Relaxed point defects in AlLiC (F-43m)

Each is one defect in a periodic cell, named by the atoms that it adds and removes. Nearby atoms may have rearranged, and its site needn't be the most stable one. Unless it was free, the lattice is the bulk crystal's, which may come from another functional.

One C vacancy (Al27C26Li27, charge +1, atomic moments summing to 0.3 μB), loosely relaxed in r2SCAN:
80
Lattice="-7.339 0 7.339 0 7.339 7.339 -7.339 7.339 0" pbc="T T T"
Li -2.511 2.447 2.425
Li -4.891 4.825 2.425
Al -7.329 4.903 2.45
Al -2.445 4.893 2.449
Al -9.774 7.348 2.449
Li -7.266 7.403 2.391
Al -0.139 2.593 2.538
Al -4.752 7.192 2.538
C -3.671 3.668 3.68
C -6.104 6.111 3.688
C -8.562 8.576 3.684
Li -4.901 2.437 4.826
Al -7.336 2.446 4.906
Al -2.446 2.461 4.896
Al -9.785 4.893 4.899
Li -7.335 4.891 4.885
Al -4.878 4.892 4.897
Li -2.445 4.893 4.873
Al -0.013 4.894 4.896
Al -12.232 7.339 4.906
Li -9.786 7.341 4.884
Al -7.337 7.339 4.887
Li -4.902 7.348 4.935
Al -2.446 7.323 4.897
Li -7.328 9.776 4.935
C -6.11 3.668 6.122
C -8.561 6.116 6.116
C -3.671 6.117 6.125
C -11.013 8.568 6.125
C -6.115 8.562 6.128
C -8.559 11.007 6.125
Al -4.781 2.563 7.219
Al -0.11 7.222 7.218
Al -9.779 2.457 7.344
Al -12.22 4.898 7.344
Li -9.784 4.893 7.334
Al -7.348 4.888 7.344
Al -2.445 4.893 7.318
Li -4.909 4.951 7.338
Al -9.79 7.327 7.344
Li -7.349 7.329 7.318
Li -2.502 7.356 7.337
Li -9.728 9.768 7.337
Li -4.881 9.795 7.318
Li -7.321 12.174 7.338
Li -7.304 2.418 7.404
Li -12.265 7.366 7.404
Al -4.91 7.357 7.356
Al -7.321 9.767 7.357
C -8.591 3.7 8.573
C -10.977 6.085 8.574
C -6.115 6.122 8.569
C -8.557 8.561 8.57
C -3.674 8.563 8.569
C -11.014 11.001 8.56
C -6.115 11.002 8.569
C -8.554 13.463 8.56
Li -12.302 9.721 9.73
Li -7.339 4.96 9.765
Li -9.719 7.338 9.764
Li -4.877 7.324 9.789
Al -7.319 7.359 9.77
Al -9.795 9.776 9.788
Li -7.353 9.8 9.789
Al -4.912 9.765 9.771
Al -12.24 12.222 9.788
Li -9.784 12.232 9.789
C -8.559 6.118 11.019
C -11.006 8.548 11.023
C -6.115 8.562 11.011
C -13.465 11.013 11.027
C -8.564 11.011 11.018
C -11.005 13.452 11.018
Li -7.329 7.348 12.165
Al -12.232 9.785 12.227
Li -9.783 9.783 12.223
Li -12.234 12.233 12.223
C -8.556 8.556 13.464
C -11.007 11.008 13.455
C -13.459 13.456 13.46

One C vacancy (Al27C26Li27, charge -1, atomic moments summing to 0.2 μB), relaxed in r2SCAN:
80
Lattice="-7.339 0 7.339 0 7.339 7.339 -7.339 7.339 0" pbc="T T T"
Li -2.496 2.45 2.432
Li -4.889 4.837 2.43
Al -7.325 4.913 2.448
Li -7.267 7.398 2.375
Al -0.113 2.575 2.483
Al -4.778 7.21 2.483
Al -9.762 7.347 2.451
C -3.67 3.67 3.682
C -6.103 6.11 3.695
C -8.559 8.575 3.692
Li -4.901 2.438 4.838
Al -7.333 2.447 4.909
Al -2.445 2.457 4.902
Al -9.784 4.893 4.901
Li -7.331 4.893 4.887
Al -4.887 4.894 4.901
Li -2.445 4.893 4.877
Al -12.235 7.339 4.909
Li -9.785 7.345 4.889
Al -7.336 7.338 4.886
Li -4.901 7.345 4.911
Al -2.447 7.328 4.902
Li -7.329 9.779 4.911
Al -7.343 12.23 4.901
C -6.113 3.668 6.112
C -8.565 6.113 6.118
C -3.669 6.118 6.126
C -11.017 8.569 6.122
C -6.115 8.562 6.124
C -8.561 11.006 6.126
Al -9.773 2.455 7.347
Al -4.805 2.553 7.256
Al -12.224 4.905 7.346
Li -9.784 4.893 7.336
Al -7.344 4.88 7.346
Li -4.909 4.943 7.337
Al -2.445 4.893 7.326
Al -0.086 7.232 7.256
Al -9.796 7.329 7.347
Li -7.345 7.329 7.318
Al -4.908 7.355 7.345
Li -2.486 7.355 7.34
Li -9.744 9.769 7.34
Al -7.322 9.769 7.345
Li -4.885 9.795 7.318
Li -7.321 12.181 7.337
Li -7.305 2.418 7.402
Li -12.264 7.366 7.402
C -8.605 3.712 8.571
C -10.964 6.074 8.571
C -6.116 6.123 8.57
C -8.559 8.562 8.571
C -3.672 8.561 8.571
C -11 11.026 8.565
C -6.114 11.002 8.57
C -8.569 13.437 8.564
Li -12.302 9.726 9.714
Al -9.784 4.893 9.782
Li -7.341 4.949 9.769
Li -9.734 7.335 9.771
Li -4.876 7.322 9.787
Al -7.316 7.359 9.773
Al -9.807 9.777 9.79
Li -7.354 9.802 9.787
Al -4.914 9.764 9.773
Al -12.244 12.212 9.787
Li -9.784 12.232 9.792
C -8.56 6.116 11.021
C -11.009 8.549 11.031
C -6.115 8.562 11.011
C -13.466 11.014 11.035
C -8.565 11.009 11.022
C -11.004 13.454 11.022
Li -7.329 7.347 12.177
Al -12.233 9.786 12.226
Li -9.784 9.779 12.228
Li -12.238 12.231 12.226
C -8.552 8.556 13.46
C -11.004 11.011 13.457
C -13.456 13.456 13.451

One interstitial C atom (Al27C28Li27, charge +2), loosely relaxed in r2SCAN:
82
Lattice="-7.339 0 7.339 0 7.339 7.339 -7.339 7.339 0" pbc="T T T"
Li -2.514 2.437 2.426
Li -4.903 4.784 2.419
Al -2.436 4.883 2.467
Li -7.347 7.287 2.47
Al -0.148 2.594 2.554
Al -4.628 7.081 2.74
C -3.666 3.665 3.677
C -6.097 6.07 3.724
C -8.555 8.571 3.663
Li -4.898 2.434 4.802
Al -4.896 0.003 4.893
Al -2.444 2.462 4.894
Li -7.346 4.888 4.885
Al -4.882 4.884 4.903
Li -2.447 4.895 4.885
Al -0.016 4.891 4.894
Li -9.788 7.347 4.877
Al -7.335 7.338 4.909
Al -2.436 7.332 4.904
Li -7.326 9.773 4.925
Al -4.891 9.781 4.912
Li -4.907 7.354 5.017
C -6.12 3.701 6.094
C -8.569 6.128 6.118
C -3.67 6.115 6.132
C -11.022 8.575 6.127
C -6.122 8.568 6.136
C -8.561 11.008 6.123
Li -7.475 2.579 7.183
Al -4.795 2.614 7.171
Al -0.171 7.243 7.166
Li -9.782 4.889 7.321
Al -7.337 4.948 7.336
Al -2.448 4.893 7.326
Li -4.904 4.974 7.338
Li -12.223 7.328 7.342
Al -9.774 7.342 7.34
Li -2.528 7.35 7.338
Li -7.349 7.361 7.322
Li -9.747 9.774 7.34
Al -7.336 9.783 7.343
Li -4.914 9.796 7.322
Al -2.502 9.783 7.335
Li -7.329 12.195 7.34
Al -4.896 12.221 7.341
Al -4.917 7.363 7.375
C -13.745 8.826 8.214
C -8.581 3.69 8.561
C -10.973 6.081 8.59
C -6.116 6.132 8.568
C -8.554 8.566 8.564
C -3.686 8.563 8.569
C -11.024 11.003 8.555
C -6.12 11.001 8.564
C -8.558 13.47 8.554
C -13.057 8.18 9.039
Al -4.896 4.901 9.78
Li -7.328 4.961 9.765
Li -9.673 7.35 9.76
Li -4.88 7.328 9.792
Al -2.453 7.343 9.78
Al -7.31 7.357 9.761
Li -12.174 9.799 9.818
Al -9.762 9.779 9.788
Li -7.341 9.788 9.753
Al -4.911 9.758 9.763
Li -9.787 12.234 9.768
Al -7.333 12.21 9.786
C -8.555 6.112 11.016
C -6.115 8.561 10.997
C -13.462 11.001 11.002
C -8.565 11.013 11.001
C -11.011 13.457 11.013
C -10.958 8.543 11.067
Li -7.327 7.344 12.14
Li -9.78 9.792 12.224
Al -7.338 9.783 12.174
Li -12.24 12.234 12.217
Al -9.792 12.24 12.225
C -8.596 8.566 13.43
C -11.02 11.017 13.457
C -13.468 13.468 13.465

One interstitial C atom (Al27C28Li27, charge -2), loosely relaxed in r2SCAN:
82
Lattice="-7.339 0 7.339 0 7.339 7.339 -7.339 7.339 0" pbc="T T T"
Li -7.328 7.45 2.272
Al -2.437 0.009 2.433
Li -2.435 2.449 2.427
Al -7.355 4.957 2.43
Li -4.914 4.969 2.427
Al -4.892 2.483 2.467
C -3.68 3.697 3.681
C -6.126 6.162 3.65
C -8.572 8.595 3.671
Al -7.342 7.359 4.833
Al -7.352 2.449 4.935
Li -4.911 2.455 4.941
Al -2.456 2.459 4.899
Al -9.782 4.912 4.899
Li -7.334 4.908 4.874
Al -4.906 4.912 4.896
Li -2.451 4.915 4.893
Li -9.798 7.363 4.884
Li -4.9 7.364 4.859
Li -7.338 9.8 4.946
Al -4.898 9.804 4.936
C -6.122 3.668 6.144
C -8.566 6.122 6.114
C -3.694 6.125 6.109
C -10.996 8.578 6.138
C -6.125 8.575 6.128
C -8.577 11.009 6.118
Al -0.16 7.149 7.138
Li -12.218 7.226 7.186
Al -9.772 2.45 7.336
Li -9.791 4.914 7.34
Al -7.338 4.852 7.338
Li -4.894 4.886 7.333
Li -7.349 7.321 7.292
Al -4.913 7.346 7.322
Al -9.791 7.361 7.342
Li -2.516 7.357 7.329
Li -9.787 9.807 7.335
Li -7.345 12.156 7.325
Al -4.916 12.235 7.328
Li -7.324 2.302 7.407
Al -2.464 4.898 7.36
Al -12.22 9.769 7.445
Al -7.343 9.776 7.354
Li -4.887 9.795 7.352
C -13.627 8.084 8.064
C -8.634 13.412 8.535
C -8.572 3.672 8.589
C -6.122 6.139 8.561
C -10.996 6.159 8.562
C -8.551 8.582 8.568
C -3.681 8.58 8.57
C -6.116 11.024 8.573
C -10.963 11.068 8.574
C -13.229 9.039 9
Al -9.797 4.914 9.788
Li -7.34 4.97 9.771
Al -4.897 4.955 9.788
Li -9.786 7.364 9.778
Al -7.343 7.373 9.757
Li -4.891 7.382 9.764
Al -12.224 7.461 9.754
Al -9.755 9.809 9.788
Li -7.324 9.831 9.806
Li -9.796 12.242 9.788
Al -14.651 9.94 9.929
Li -12.077 9.988 9.963
C -8.58 6.127 11.001
C -6.118 8.584 11.011
C -8.552 11.034 11.026
C -11.007 13.489 11.014
C -10.977 8.586 11.055
C -13.452 11.1 11.09
Li -7.349 7.359 12.135
Al -7.331 4.901 12.225
Al -4.921 7.349 12.212
Al -9.806 7.371 12.221
Li -9.795 9.804 12.213
Li -12.233 12.248 12.22
C -8.625 8.549 13.397
C -13.485 13.378 13.369
C -11 11.028 13.477

One interstitial C atom (Al27C28Li27, charge -4), loosely relaxed in r2SCAN:
82
Lattice="-7.339 0 7.339 0 7.339 7.339 -7.339 7.339 0" pbc="T T T"
Al -2.461 2.461 0.019
Al -4.877 4.875 0.018
Li -2.455 2.457 2.448
Li -4.884 4.88 2.447
Li -7.338 7.337 2.445
Al -2.457 0.023 2.474
Al -0.021 2.455 2.47
Al -7.318 4.881 2.47
Al -4.881 7.314 2.474
C -3.669 3.668 3.676
C -6.122 6.122 3.678
C -8.554 8.553 3.678
Al -4.869 0.018 4.881
Al -7.322 2.468 4.881
Li -4.888 2.452 4.869
Li -7.365 4.904 4.89
Al -4.909 4.906 4.896
Li -2.45 4.884 4.87
Al -0.016 4.869 4.88
Li -9.773 7.314 4.891
Al -7.338 7.337 4.901
Al -2.468 7.319 4.881
Li -4.904 7.361 4.891
Al -9.769 9.769 4.897
Li -7.314 9.771 4.89
C -6.123 3.671 6.126
C -8.553 6.124 6.143
C -3.671 6.121 6.127
C -11.005 8.554 6.127
C -6.124 8.551 6.143
C -8.553 11.004 6.126
Li -7.336 2.447 7.33
Al -4.872 2.466 7.313
Li -9.785 4.89 7.313
Al -7.34 4.897 7.347
Li -4.899 4.897 7.338
Al -2.466 4.87 7.313
Li -12.229 7.339 7.331
Al -9.779 7.335 7.348
Li -7.338 7.337 7.343
Al -4.898 7.339 7.348
Li -2.447 7.335 7.331
Li -9.777 9.778 7.34
Al -7.337 9.778 7.347
Li -4.892 9.784 7.313
Li -7.34 12.227 7.33
C -11.008 11.007 8.327
C -8.555 3.665 8.564
C -11.011 6.121 8.564
C -6.11 6.11 8.576
C -13.462 8.553 8.561
C -8.566 8.563 8.575
C -3.667 8.554 8.564
C -6.121 11.01 8.563
C -8.553 13.46 8.561
Al -9.767 4.908 9.776
Li -7.308 4.888 9.775
Al -7.338 7.337 9.781
Li -4.891 7.31 9.777
Li -9.786 7.367 9.776
Li -12.219 9.798 9.794
Li -7.37 9.786 9.774
Al -4.911 9.768 9.776
Al -12.129 12.134 9.847
Li -9.799 12.219 9.795
Al -9.889 9.882 9.85
C -8.549 6.126 11.016
C -11.018 8.363 11.012
C -6.129 8.549 11.016
C -13.636 10.995 11.011
C -11.01 11.008 10.997
C -8.382 11.018 11.011
C -10.997 13.652 11.012
Li -7.338 7.337 12.223
Li -9.809 9.807 12.191
Al -12.135 9.874 12.165
Al -9.882 12.139 12.165
Li -12.209 12.207 12.188
C -8.566 8.564 13.456
C -13.45 13.45 13.455
C -11.008 11.007 13.681
Al -7.338 7.337 14.675

One interstitial C atom (Al27C28Li27, charge +1, atomic moments summing to 0.4 μB), loosely relaxed in r2SCAN:
82
Lattice="-7.339 0 7.339 0 7.339 7.339 -7.339 7.339 0" pbc="T T T"
Al -4.894 4.891 0.004
Li -2.506 2.443 2.426
Li -4.896 4.78 2.428
Al -0.119 2.582 2.498
Al -2.434 4.889 2.461
Li -7.372 7.242 2.539
Al -4.689 7.088 2.693
C -3.663 3.665 3.678
C -6.096 6.059 3.75
C -8.551 8.575 3.662
Li -4.899 2.443 4.813
Al -4.898 0.004 4.892
Al -2.443 2.462 4.895
Li -7.345 4.89 4.884
Al -4.893 4.89 4.905
Li -2.448 4.9 4.889
Al -0.008 4.897 4.897
Al -7.325 7.335 4.926
Al -2.436 7.339 4.907
Li -9.785 7.351 4.879
Li -7.324 9.777 4.904
Li -4.899 7.352 4.994
C -6.121 3.722 6.072
C -8.568 6.134 6.123
C -3.662 6.119 6.136
C -11.022 8.587 6.128
C -6.117 8.571 6.134
C -8.559 11.013 6.123
Li -7.469 2.608 7.176
Al -4.847 2.626 7.197
Li -9.782 4.889 7.324
Al -2.442 4.9 7.337
Al -7.334 4.952 7.333
Li -4.898 4.978 7.339
Li -12.176 7.316 7.318
Al -9.766 7.344 7.349
Li -2.472 7.345 7.332
Al -0.058 7.33 7.289
Li -7.336 7.369 7.339
Li -9.767 9.784 7.343
Al -7.34 9.795 7.339
Li -4.911 9.799 7.311
Al -2.488 9.782 7.334
Li -7.333 12.233 7.337
Al -4.897 7.363 7.366
C -13.67 8.979 8.234
C -8.592 3.7 8.561
C -10.958 6.074 8.589
C -6.114 6.13 8.571
C -8.556 8.57 8.568
C -3.681 8.563 8.568
C -11.014 11.01 8.555
C -6.12 11.003 8.564
C -8.56 13.468 8.568
C -13.208 7.965 8.897
Li -12.259 9.669 9.72
Li -7.326 4.958 9.768
Li -4.886 7.312 9.786
Al -2.453 7.342 9.779
Li -9.701 7.354 9.77
Al -7.319 7.354 9.783
Al -9.793 9.783 9.791
Li -7.354 9.788 9.755
Al -4.911 9.754 9.765
Al -12.23 12.201 9.78
Li -9.781 12.238 9.772
Al -7.33 12.213 9.789
C -8.552 6.114 11.02
C -6.117 8.562 11.002
C -13.463 10.994 10.999
C -8.572 11.009 11.003
C -11.011 13.456 11.015
C -10.975 8.533 11.051
Li -7.335 7.345 12.2
Al -12.226 9.781 12.219
Li -9.78 9.786 12.226
Al -7.338 9.788 12.186
Li -12.24 12.236 12.219
Al -9.792 12.237 12.227
C -8.585 8.565 13.443
C -11.019 11.015 13.453
C -13.456 13.472 13.466

One interstitial C atom (Al27C28Li27, charge -1, atomic moments summing to 0.6 μB), loosely relaxed in r2SCAN:
82
Lattice="-7.339 0 7.339 0 7.339 7.339 -7.339 7.339 0" pbc="T T T"
Li -7.315 7.451 2.286
Al -2.442 0.011 2.442
Li -2.454 2.454 2.432
Al -7.351 4.953 2.43
Li -4.913 4.952 2.426
Al -4.896 2.48 2.464
Al -0.008 2.616 2.608
C -6.128 6.159 3.649
C -3.683 3.695 3.681
C -8.579 8.597 3.676
Al -7.345 7.362 4.838
Al -7.347 2.452 4.93
Li -4.909 2.455 4.929
Al -2.458 2.461 4.904
Al -9.782 4.912 4.901
Li -7.335 4.91 4.875
Al -4.904 4.91 4.892
Li -2.45 4.912 4.891
Li -9.799 7.362 4.888
Li -4.904 7.362 4.872
Al -4.901 9.805 4.935
Li -7.338 9.799 4.952
C -6.125 3.672 6.142
C -8.563 6.124 6.116
C -3.692 6.127 6.112
C -10.999 8.582 6.138
C -6.122 8.575 6.128
C -8.577 11.011 6.121
Al -0.135 7.135 7.126
Li -12.186 7.208 7.173
Al -9.781 2.454 7.34
Li -9.796 4.917 7.339
Al -7.34 4.864 7.337
Li -4.9 4.893 7.33
Li -7.343 7.325 7.293
Al -4.911 7.345 7.329
Al -9.781 7.362 7.341
Li -2.51 7.356 7.334
Li -9.785 9.806 7.334
Li -7.342 12.149 7.326
Al -4.917 12.222 7.327
Li -7.322 2.341 7.393
Al -2.462 4.898 7.357
Al -12.231 9.788 7.417
Al -7.344 9.773 7.357
Li -4.892 9.789 7.353
C -13.571 8.095 8.042
C -8.617 13.431 8.535
C -8.575 3.681 8.592
C -6.122 6.14 8.561
C -11.004 6.159 8.567
C -8.555 8.579 8.568
C -3.679 8.582 8.571
C -6.118 11.021 8.573
C -10.972 11.053 8.573
C -13.283 9.029 9.001
Al -9.8 4.917 9.794
Li -7.34 4.978 9.769
Al -4.901 4.953 9.783
Al -12.222 7.43 9.789
Li -9.779 7.364 9.777
Al -7.34 7.375 9.755
Li -4.891 7.38 9.761
Al -9.752 9.812 9.789
Li -7.326 9.83 9.8
Li -9.795 12.246 9.783
Li -12.099 9.982 9.959
C -8.578 6.13 11.003
C -10.973 8.59 11.043
C -6.12 8.585 11.009
C -8.554 11.032 11.025
C -11.004 13.488 11.011
C -13.456 11.098 11.084
Li -7.346 7.357 12.13
Al -7.33 4.9 12.222
Al -4.918 7.349 12.204
Al -9.805 7.364 12.225
Li -9.792 9.802 12.221
Li -12.232 12.246 12.215
C -8.617 8.543 13.423
C -13.476 13.374 13.369
C -11.003 11.024 13.477

One interstitial C atom (Al27C28Li27, charge -3, atomic moments summing to 0.5 μB), relaxed in r2SCAN:
82
Lattice="-7.339 0 7.339 0 7.339 7.339 -7.339 7.339 0" pbc="T T T"
Al -2.462 2.458 0.027
Al -4.876 4.878 0.026
Al -7.338 7.337 0.002
Li -2.45 2.459 2.448
Li -4.889 4.878 2.447
Li -7.338 7.337 2.445
Al -2.46 0.032 2.469
Al -7.34 4.886 2.464
Al -4.879 7.304 2.469
Al -7.337 9.789 2.464
C -3.669 3.668 3.676
C -6.134 6.108 3.678
C -8.543 8.568 3.678
Al -4.871 0.027 4.88
Al -7.342 2.459 4.888
Li -4.893 2.456 4.867
Li -7.383 4.902 4.892
Al -4.908 4.905 4.896
Li -2.445 4.88 4.867
Li -9.773 7.328 4.888
Al -7.338 7.337 4.906
Li -4.904 7.347 4.888
Al -2.467 7.309 4.88
Al -9.77 9.771 4.896
Li -7.294 9.773 4.892
Al -7.335 12.216 4.888
C -6.133 3.669 6.114
C -8.56 6.123 6.139
C -3.67 6.118 6.124
C -11.007 8.557 6.124
C -6.117 8.552 6.14
C -8.544 11.006 6.114
Li -7.336 2.447 7.333
Al -4.873 2.463 7.306
Li -9.783 4.889 7.325
Al -7.339 4.9 7.346
Li -4.899 4.896 7.325
Al -2.465 4.873 7.306
Li -12.228 7.34 7.331
Al -9.784 7.335 7.344
Li -7.338 7.337 7.34
Al -4.894 7.339 7.344
Li -2.449 7.335 7.331
Li -9.778 9.779 7.326
Al -7.338 9.776 7.347
Li -4.894 9.786 7.325
Li -7.34 12.228 7.333
C -11.008 11.007 8.325
C -8.543 3.668 8.577
C -11.008 6.118 8.565
C -6.106 6.112 8.572
C -13.456 8.553 8.563
C -8.571 8.563 8.572
C -3.669 8.557 8.565
C -6.133 11.008 8.577
C -8.56 13.461 8.563
Al -9.766 4.905 9.777
Li -7.288 4.891 9.777
Al -7.338 7.337 9.783
Li -4.894 7.325 9.775
Li -9.783 7.35 9.775
Li -12.216 9.791 9.79
Al -9.908 9.846 9.821
Li -7.389 9.785 9.776
Al -4.911 9.77 9.777
Al -12.108 12.169 9.82
Li -9.801 12.224 9.79
C -8.539 6.112 11.016
C -11.015 8.344 11.011
C -6.139 8.563 11.016
C -13.557 10.996 11.016
C -11.009 11.007 11.003
C -8.46 11.019 11.016
C -11.001 13.67 11.011
Li -7.339 7.337 12.223
Al -12.119 9.843 12.188
Li -9.811 9.795 12.198
Li -12.205 12.219 12.197
Al -9.898 12.171 12.187
C -8.567 8.562 13.46
C -13.449 13.451 13.46
C -11.008 11.007 13.686

C in place of one Li atom (Al27C28Li26, charge +1), loosely relaxed in r2SCAN:
81
Lattice="-7.339 0 7.339 0 7.339 7.339 -7.339 7.339 0" pbc="T T T"
Al -4.885 4.873 0.015
Li -2.487 2.441 2.44
Li -4.896 4.847 2.441
Al -7.329 4.884 2.463
Al -2.435 4.901 2.477
Al -9.791 7.347 2.462
Li -7.354 7.315 2.466
Al -0.091 2.619 2.666
Al -4.709 7.235 2.686
C -3.663 3.674 3.687
C -6.096 6.108 3.709
C -8.562 8.58 3.704
Li -4.893 2.444 4.835
Al -4.882 0.004 4.879
Al -9.78 4.898 4.903
Li -7.338 4.903 4.905
Al -4.875 4.897 4.911
Li -2.442 4.896 4.894
Al -0.01 4.911 4.917
Li -9.773 7.341 4.905
Al -7.326 7.349 4.921
Al -2.426 7.33 4.919
Al -9.779 9.802 4.91
Li -4.878 7.361 5.007
Li -7.316 9.796 4.997
C -6.104 3.69 6.125
C -8.555 6.124 6.141
C -3.657 6.122 6.143
C -10.995 8.575 6.13
C -6.114 8.564 6.136
C -8.554 11.02 6.141
Al -4.764 2.585 7.24
Al -0.118 7.23 7.165
Li -7.41 2.527 7.261
Li -9.772 4.905 7.345
Al -2.439 4.899 7.338
Li -12.164 7.28 7.291
Li -7.336 7.344 7.326
Li -4.892 9.788 7.27
Al -7.323 4.927 7.363
Li -4.885 4.962 7.355
Al -9.756 7.353 7.365
Al -4.905 7.357 7.377
Li -2.497 7.359 7.356
Li -9.72 9.792 7.355
Al -7.322 9.774 7.374
Al -2.469 9.79 7.353
Li -7.318 12.184 7.357
C -13.495 8.562 8.072
C -10.991 11.027 8.539
C -8.542 3.67 8.602
C -11.004 6.132 8.607
C -6.111 6.121 8.578
C -8.558 8.566 8.577
C -3.676 8.566 8.579
C -6.111 11.002 8.578
C -8.537 13.48 8.562
C -13.304 8.672 9.319
Li -7.314 4.978 9.797
Li -4.879 7.275 9.788
Li -9.696 7.363 9.799
Al -7.313 7.363 9.765
Al -9.906 9.787 9.797
Li -7.402 9.797 9.783
Al -4.913 9.763 9.767
Al -12.228 12.111 9.796
Li -9.776 12.24 9.773
C -8.554 6.121 11.033
C -6.11 8.567 11.007
C -8.57 11.022 11.023
C -10.995 13.448 11.025
C -10.94 8.531 11.083
C -13.48 11.07 11.076
Li -7.319 7.358 12.141
Al -12.221 9.792 12.125
Li -9.771 9.785 12.239
Al -7.334 9.795 12.209
Li -12.231 12.245 12.239
C -8.567 8.564 13.456
C -10.998 11.02 13.468
C -13.452 13.453 13.462

C in place of one Li atom (Al27C28Li26, charge +3), relaxed in r2SCAN:
81
Lattice="-7.339 0 7.339 0 7.339 7.339 -7.339 7.339 0" pbc="T T T"
Al -4.866 4.88 0.03
Li -2.411 2.436 2.432
Li -4.899 4.82 2.446
Al -2.471 4.877 2.423
Li -7.312 7.411 2.407
Al -7.33 4.886 2.462
Al -4.902 7.205 2.469
Al -9.796 7.351 2.475
C -3.669 3.657 3.663
C -6.112 6.105 3.675
C -8.543 8.568 3.674
Li -4.901 2.456 4.808
Li -2.483 4.808 4.795
Al -4.869 0.028 4.883
Al -2.474 2.422 4.884
Al -7.33 2.462 4.886
Li -7.345 4.902 4.895
Al -4.905 4.884 4.886
Al -0.044 4.94 4.938
Li -9.77 7.321 4.891
Al -7.336 7.344 4.889
Li -4.873 7.405 4.873
Li -7.399 9.801 4.947
Al -2.274 7.166 5.04
C -6.115 3.67 6.111
C -8.56 6.116 6.122
C -3.654 6.12 6.121
C -11.013 8.568 6.114
C -6.115 8.569 6.108
C -8.593 11.014 6.157
Al -4.906 2.461 7.206
Al -2.271 5.048 7.162
Al -0.149 7.165 7.164
Li -9.769 4.912 7.314
Al -7.335 4.89 7.344
Al -9.785 7.34 7.334
Li -7.354 7.321 7.313
Li -4.885 9.779 7.292
Li -7.32 2.419 7.399
Al -9.801 2.484 7.357
Li -4.866 4.878 7.397
Li -12.247 7.354 7.352
Al -4.927 7.357 7.357
Li -2.532 7.43 7.406
Li -9.804 9.804 7.356
Al -7.325 9.759 7.37
Li -7.25 12.141 7.37
C -8.562 13.457 8.549
C -8.543 3.67 8.573
C -11.012 6.113 8.575
C -6.115 6.099 8.573
C -8.557 8.568 8.574
C -3.672 8.566 8.574
C -6.1 10.995 8.572
C -13.125 8.805 8.821
C -11.25 10.674 8.822
C -11.919 9.471 9.464
Li -9.855 12.209 9.746
Li -7.398 4.955 9.79
Li -9.791 7.345 9.781
Li -4.881 7.304 9.771
Al -7.321 7.365 9.761
Al -9.651 9.796 9.808
Li -7.267 9.795 9.785
Al -4.866 9.76 9.759
Al -14.637 9.902 9.905
Al -12.348 12.193 9.905
C -11.271 8.828 10.692
C -8.591 6.148 11.022
C -6.102 8.562 11.002
C -8.55 11.006 11.014
C -11.013 13.436 11.013
C -13.568 11.123 11.129
Li -7.256 7.379 12.135
Li -9.852 9.765 12.21
Al -12.346 9.901 12.191
Al -9.789 12.231 12.229
Li -12.246 12.293 12.286
C -11.013 11.009 13.446
C -8.565 8.546 13.46
C -13.458 13.486 13.495

C in place of one Li atom (Al27C28Li26, charge -1, atomic moments summing to 0.9 μB), loosely relaxed in r2SCAN:
81
Lattice="-7.339 0 7.339 0 7.339 7.339 -7.339 7.339 0" pbc="T T T"
Li -2.405 2.452 2.442
Li -4.886 4.934 2.442
Li -7.474 7.2 2.582
C -3.651 3.688 3.674
C -6.103 6.122 3.726
C -8.555 8.575 3.723
Al -7.325 2.467 4.912
Li -4.885 2.452 4.851
Al -9.775 4.902 4.91
Li -7.327 4.917 4.899
Al -4.881 4.918 4.897
Li -2.436 4.902 4.891
Li -9.761 7.349 4.898
Al -12.211 7.351 4.912
Al -7.322 7.354 4.947
Li -4.872 7.358 4.928
Al -9.76 9.796 4.896
Li -7.318 9.806 4.928
C -6.07 3.709 6.104
C -8.553 6.124 6.147
C -3.649 6.144 6.124
C -10.968 8.608 6.105
C -6.103 8.574 6.144
C -8.532 11.029 6.124
Al -9.728 2.467 7.346
Al -4.643 2.699 7.261
Li -9.761 4.915 7.344
Al -12.21 4.951 7.346
Li -4.861 5.022 7.348
Al -0.131 7.206 7.325
Li -2.503 7.372 7.348
Li -9.659 9.815 7.346
Li -4.851 9.828 7.286
Li -7.305 12.174 7.349
Li -7.181 2.373 7.372
Al -7.311 4.876 7.354
Li -7.354 7.322 7.352
Al -9.8 7.365 7.354
Al -4.904 7.382 7.362
Li -12.303 7.497 7.372
Al -7.296 9.773 7.363
Al -9.741 12.275 7.351
C -10.877 11.142 8.52
C -8.516 3.661 8.582
C -6.111 6.114 8.58
C -11.016 6.16 8.582
C -8.564 8.566 8.58
C -3.664 8.577 8.582
C -12.877 9.149 8.629
C -6.1 11.014 8.582
C -8.592 13.422 8.579
C -13.835 8.171 8.696
Al -9.77 4.908 9.797
Li -7.315 4.898 9.794
Al -7.337 7.34 9.791
Li -4.898 7.271 9.8
Al -2.474 7.345 9.801
Li -9.781 7.363 9.794
Al -9.938 9.808 9.775
Li -7.405 9.778 9.8
Al -4.89 9.788 9.778
Al -12.209 12.077 9.776
Al -7.332 12.202 9.801
Li -9.761 12.255 9.786
Al -12.238 7.419 9.857
Al -14.596 9.78 9.857
C -8.551 6.125 11.027
C -6.107 8.57 11.019
C -8.561 11.017 11.043
C -10.999 13.455 11.043
C -10.985 8.545 11.064
C -13.47 11.031 11.065
Al -12.215 9.8 12.131
Al -9.771 7.346 12.247
Li -7.314 7.364 12.22
Li -9.77 9.784 12.222
Al -14.67 12.245 12.247
Li -12.232 12.246 12.222
C -8.547 8.558 13.471
C -10.984 11.033 13.468
C -13.457 13.471 13.47
